Relaxed point defects in Nb3Si (Pm-3n)

Each is one defect in a periodic cell, named by the atoms that it adds and removes. Nearby atoms may have rearranged, and its site needn't be the most stable one. Unless it was free, the lattice is the bulk crystal's, which may come from another functional.

One interstitial H atom (HNb24Si8), relaxed in r2SCAN with the lattice free:
33
Lattice="-5.1061 -5.1117 -5.1061 -10.2121 -10.2235 0 0 10.2235 10.2121" pbc="T T T"
Nb -11.487 -10.233 -2.58
Nb -6.413 -5.188 -2.58
H -5.104 -3.846 -2.58
Nb -10.21 -7.686 -1.31
Nb -5.104 -2.505 -1.271
Nb -12.765 -8.958 -0.03
Nb -7.664 -6.402 -0.034
Nb -7.659 -3.846 -0.025
Nb -2.558 -1.29 -0.02
Nb -10.21 -7.616 1.217
Nb -5.104 -2.574 1.256
Si -12.778 -7.668 2.526
Nb -11.483 -5.121 2.526
Nb -8.937 -5.121 2.526
Si -7.649 -2.577 2.526
Nb -6.374 -0.007 2.526
Nb -3.834 -0.007 2.526
Nb -10.21 -2.572 3.799
Nb -5.104 2.54 3.803
Si -10.21 -5.116 5.087
Nb -12.76 -3.846 5.077
Nb -7.65 -1.29 5.072
Si -10.21 -0.024 5.094
Si -5.104 -0.004 5.071
Nb -7.654 1.266 5.081
Nb -2.544 3.821 5.086
Nb -10.21 -2.571 6.355
Nb -5.104 2.54 6.359
Si -12.747 -2.556 7.632
Nb -8.933 -0.009 7.632
Si -7.665 2.535 7.632
Nb -3.794 5.036 7.632
Si -10.21 -0.024 10.17

One Nb vacancy (Nb47Si16), relaxed in r2SCAN:
63
Lattice="10.1956 0 0 0 10.1956 0 0 0 10.1956" pbc="T T T"
Si 5.073 0 0.022
Nb 7.644 1.255 0.036
Nb 2.563 3.82 0.004
Nb 7.654 3.807 0.016
Si 5.11 5.098 0.004
Si 10.191 5.098 0.007
Nb 2.563 6.376 0.004
Nb 7.654 6.388 0.016
Nb 7.644 8.941 0.036
Nb 5.1 2.513 1.294
Nb 0.021 2.563 1.277
Nb 0.021 7.632 1.277
Nb 5.1 7.683 1.294
Nb 3.592 0 2.549
Nb 6.372 0 2.549
Nb 9.153 0 2.549
Si 7.671 2.527 2.549
Si 2.592 2.636 2.549
Nb 1.286 5.098 2.549
Nb 3.846 5.098 2.549
Nb 6.394 5.098 2.549
Nb 8.926 5.098 2.549
Si 2.592 7.559 2.549
Si 7.671 7.669 2.549
Nb 5.1 2.513 3.803
Nb 0.021 2.563 3.821
Nb 0.021 7.632 3.821
Nb 5.1 7.683 3.803
Si 5.073 0 5.076
Nb 2.528 1.272 5.112
Nb 7.644 1.255 5.062
Nb 2.563 3.82 5.094
Nb 7.654 3.807 5.082
Si 5.11 5.098 5.094
Si 10.191 5.098 5.091
Nb 2.563 6.376 5.094
Nb 7.654 6.388 5.082
Nb 2.528 8.924 5.112
Nb 7.644 8.941 5.062
Si 10.152 0 5.185
Nb 5.09 2.533 6.356
Nb 10.181 2.545 6.369
Nb 5.09 7.663 6.356
Nb 10.181 7.651 6.369
Nb 1.263 0 7.647
Nb 3.818 0 7.647
Nb 6.351 0 7.647
Nb 8.899 0 7.647
Si 2.554 2.542 7.647
Si 7.634 2.545 7.647
Nb 1.274 5.098 7.647
Nb 3.838 5.098 7.647
Nb 6.372 5.098 7.647
Nb 8.906 5.098 7.647
Si 2.554 7.654 7.647
Si 7.634 7.65 7.647
Nb 5.09 2.533 8.937
Nb 10.181 2.545 8.925
Nb 5.09 7.663 8.937
Nb 10.181 7.651 8.925
Si 10.152 0 10.108
Nb 2.528 1.272 10.181
Nb 2.528 8.924 10.181

One Si vacancy (Nb48Si15), relaxed in r2SCAN:
63
Lattice="10.1956 0 0 0 10.1956 0 0 0 10.1956" pbc="T T T"
Si 5.096 0 0.032
Nb 7.614 1.259 0.048
Nb 2.545 3.829 0.001
Nb 7.66 3.807 0.029
Si 5.112 5.098 0.01
Nb 2.545 6.366 0.001
Nb 7.66 6.388 0.029
Nb 7.614 8.936 0.048
Nb 0.047 0 0.089
Nb 5.097 2.522 1.294
Nb 0.032 2.622 1.301
Nb 0.032 7.573 1.301
Nb 5.097 7.674 1.294
Nb 3.585 0 2.545
Nb 6.341 0 2.56
Nb 9.05 0 2.616
Si 7.647 2.537 2.568
Si 2.596 2.637 2.552
Nb 1.275 5.098 2.562
Nb 3.839 5.098 2.56
Nb 6.384 5.098 2.557
Nb 8.935 5.098 2.56
Si 2.596 7.559 2.552
Si 7.647 7.659 2.568
Nb 0.008 2.53 3.834
Nb 5.086 2.527 3.817
Nb 0.008 7.665 3.834
Nb 5.086 7.668 3.817
Si 5.069 0 5.077
Nb 2.526 1.255 5.105
Nb 7.632 1.252 5.082
Nb 2.553 3.82 5.102
Nb 7.652 3.814 5.093
Si 5.103 5.098 5.104
Si 10.188 5.098 5.091
Nb 2.553 6.376 5.102
Nb 7.652 6.382 5.093
Nb 2.526 8.94 5.105
Nb 7.632 8.943 5.082
Si 10.152 0 5.197
Nb 5.096 2.538 6.365
Nb 10.17 2.535 6.371
Nb 5.096 7.658 6.365
Nb 10.17 7.661 6.371
Nb 3.825 0 7.639
Nb 8.901 0 7.637
Si 2.554 2.55 7.63
Si 7.628 2.559 7.648
Nb 1.259 5.098 7.636
Nb 3.835 5.098 7.649
Si 2.554 7.645 7.63
Si 7.628 7.636 7.648
Nb 1.244 0 7.669
Nb 6.358 0 7.674
Nb 6.37 5.098 7.659
Nb 8.924 5.098 7.651
Nb 5.088 2.534 8.945
Nb 10.174 2.585 8.947
Nb 10.174 7.611 8.947
Nb 5.088 7.662 8.945
Nb 2.613 1.293 10.15
Si 10.191 5.098 10.195
Nb 2.613 8.903 10.15
